Relaxed surfaces of SbSe7Lu7 (F-43m)

Miller indices refer to the conventional cell with roughly a = 11.3 Å. A slab's termination, or an adsorbate's site, needn't be the most stable one. Unless it was free, the lattice is the bulk crystal's, which may come from another functional.

A (100) slab (14 Lu, 2 Sb and 14 Se atoms), relaxed in r2SCAN with the first 15 atoms held:
30
Lattice="8.0247 0 0 0 8.0247 0 0 0 23.8261" pbc="T T F"
Lu 4.012 4.012 10.394
Lu 0 0 10.532
Se 2.002 2.01 10.463
Se 6.022 2.01 10.463
Lu 0 4.012 10.463
Se 2.002 6.015 10.463
Se 6.022 6.015 10.463
Se 0 0 13.3
Se 4.012 0 13.305
Lu 1.957 1.957 13.3
Lu 6.067 1.957 13.3
Se 0 4.012 13.294
Sb 4.012 4.012 13.3
Lu 1.957 6.067 13.3
Lu 6.067 6.067 13.3
Sb 0 0 7.193
Se 4.012 0 7.416
Se 4.012 4.012 7.426
Se 0 4.012 7.574
Lu 2.046 2.01 7.819
Lu 5.979 2.01 7.819
Lu 2.046 6.014 7.819
Lu 5.979 6.014 7.819
Lu 0 0 15.946
Lu 4.012 0 15.976
Lu 4.012 4.012 16.077
Se 2.042 1.949 16.218
Se 5.983 1.949 16.218
Se 2.042 6.076 16.218
Se 5.983 6.076 16.218
